Relaxed structures from a DFT study of the aqueous cleavage of the Si-O bond of SiF3-OSiH3 (a cluster model of SiO2) by H3PO4; 3 further explicit waters

They can include metastable forms and fragments. Learned potentials proposed many of the starting structures.

The reactants' complex (3 F, 12 H, 8 O, 1 P and 2 Si atoms, singlet), relaxed in B3LYP-D4 in a continuum of water:
26
pbc="F F F"
F 2.547 -0.816 0.114
Si 1.838 -2.119 -0.453
F 0.972 -2.819 0.678
F 3.069 -3.131 -0.617
O 1.183 -2.009 -1.892
Si 0.011 -1.309 -2.849
O -2.395 0.589 0.441
P -1.327 -0.512 0.757
O -1.003 -0.515 2.283
O -2.116 -1.875 0.633
O -0.121 -0.401 -0.113
O 1.118 1.994 0.338
O 0.881 1.107 2.922
O -1.423 2.938 0.023
H -1.337 -1.688 -2.38
H 0.239 -1.882 -4.196
H 0.19 0.155 -2.9
H -2.029 1.528 0.246
H -0.257 0.134 2.571
H -2.429 -2.087 -0.265
H 0.843 1.1 0.027
H 1.934 2.217 -0.134
H 1.082 1.553 2.063
H 0.575 1.811 3.516
H -1.596 3.268 -0.873
H -0.45 2.768 0.061

The products' complex (3 F, 12 H, 8 O, 1 P and 2 Si atoms, singlet), relaxed in B3LYP-D4 in a continuum of water:
26
pbc="F F F"
F -0.821 0.999 -3.482
Si 0.149 0.812 -2.117
F 1.359 1.626 -2.842
F 0.15 -0.806 -2.331
O -1.269 -1.625 0.683
Si -2.228 -2.342 -0.477
O 1.318 -1.657 0.432
P 2 -0.379 0.087
O 2.587 0.389 1.329
O 3.282 -0.732 -0.776
O 1.137 0.648 -0.663
O -0.978 1.603 -1.163
O -1.419 0.866 1.256
O 0.634 1.468 2.792
H -1.448 -3.378 -1.193
H -2.723 -1.323 -1.432
H -3.384 -2.955 0.217
H -0.268 -1.689 0.578
H 1.896 0.808 1.921
H 3.797 0.032 -1.091
H -1.775 1.9 -1.629
H -1.406 -0.151 1.113
H -1.231 1.252 0.329
H -0.647 1.106 1.861
H 0.559 1.102 3.69
H 0.73 2.428 2.911

An intermediate (3 F, 12 H, 8 O, 1 P and 2 Si atoms, singlet), relaxed in B3LYP-D4 in a continuum of water:
26
pbc="F F F"
F 2.122 -0.661 1.657
Si 0.486 -1.145 1.479
F 0.841 -2.544 2.231
F -1.102 -1.716 1.227
O -0.067 0.151 2.319
Si 0.575 1.482 3.057
O 3.03 -0.554 -0.979
P 1.505 -0.23 -1.207
O 1.337 1.271 -0.829
O 1.138 -0.577 -2.61
O 0.649 -1.066 -0.205
O -1.074 2.012 -0.518
O -2.345 -0.447 -0.821
O -1.279 -1.128 -3.021
H -0.564 2.271 3.58
H 1.454 1.081 4.182
H 1.344 2.304 2.096
H 3.279 -0.547 -0.033
H 0.361 1.605 -0.729
H -1.757 -0.895 -2.129
H -1.617 1.197 -0.635
H -1.374 2.625 -1.208
H -3.313 -0.513 -0.771
H -1.989 -0.972 -0.068
H -0.261 -0.921 -2.889
H -1.378 -2.085 -3.177

An intermediate (3 F, 12 H, 8 O, 1 P and 2 Si atoms, singlet), relaxed in B3LYP-D4 in a continuum of water:
26
pbc="F F F"
F 2.255 0.543 -0.301
Si 1.491 -0.87 -0.567
F 2.489 -1.646 0.5
F 1.88 -1.89 -1.762
O 0.514 0.076 -1.827
Si 0.56 1.736 -2.201
O -1.532 0.639 0.555
P -1.395 -0.923 0.54
O -2.29 -1.524 -0.476
O -1.679 -1.484 1.967
O 0.132 -1.233 0.3
O -1.245 -1.249 -2.94
O -0.131 -0.442 3.733
O 0.232 1.803 2.122
H 1.87 2.05 -2.805
H 0.327 2.525 -0.979
H -0.535 1.917 -3.176
H -0.889 1.138 1.151
H -0.927 -2.09 -3.307
H -1.065 -1.118 2.706
H -0.206 -0.516 -2.378
H -1.765 -1.479 -2.124
H 0.135 0.384 3.267
H 0.689 -0.947 3.852
H 1.077 1.929 1.658
H 0.009 2.672 2.494

An intermediate (3 F, 12 H, 8 O, 1 P and 2 Si atoms, singlet), relaxed in B3LYP-D4 in a continuum of water:
26
pbc="F F F"
F -0.278 -0.524 -2.683
Si -0.833 -0.067 -1.171
F -1.585 -1.555 -0.906
F -2.197 0.627 -1.859
O -1.258 0.561 0.396
Si -2.516 1.547 0.827
O 1.67 -2.494 1.023
P 1.361 -0.993 0.846
O 0.403 -0.499 1.973
O 2.744 -0.295 0.978
O 0.722 -0.692 -0.499
O -0.31 -3.811 0.115
O 0.086 1.602 -1.47
O 2.196 2.146 0.153
H -3.827 0.9 0.585
H -2.462 2.843 0.111
H -2.359 1.789 2.282
H 0.9 -3.106 0.681
H -0.378 -0.009 1.525
H 2.683 0.682 0.728
H -0.059 -4.426 -0.592
H -0.833 -3.106 -0.325
H 0.847 1.819 -0.86
H 0.42 1.706 -2.377
H 2.895 2.592 -0.354
H 1.966 2.762 0.869

An intermediate (3 F, 12 H, 8 O, 1 P and 2 Si atoms, singlet), relaxed in B3LYP-D4 in a continuum of water:
26
pbc="F F F"
F -0.098 -0.636 -2.744
Si -0.632 -0.086 -1.275
F -1.579 -1.447 -0.996
F -1.892 0.778 -1.954
O -1.21 0.624 0.352
Si -2.57 1.594 0.653
O 1.459 -2.555 1.17
P 1.287 -1.02 0.965
O 0.381 -0.36 1.971
O 2.769 -0.51 1.031
O 0.758 -0.759 -0.466
O -0.713 -3.718 0.389
O 0.409 1.47 -1.504
O 2.508 1.967 0.051
H -3.79 0.883 0.229
H -2.41 2.879 -0.056
H -2.554 1.792 2.117
H 0.629 -3.09 0.899
H -0.634 0.286 1.162
H 2.834 0.445 0.74
H -1.104 -3.012 -0.166
H -0.555 -4.461 -0.214
H -0.057 2.299 -1.706
H 1.186 1.677 -0.902
H 3.25 2.316 -0.47
H 2.327 2.643 0.726
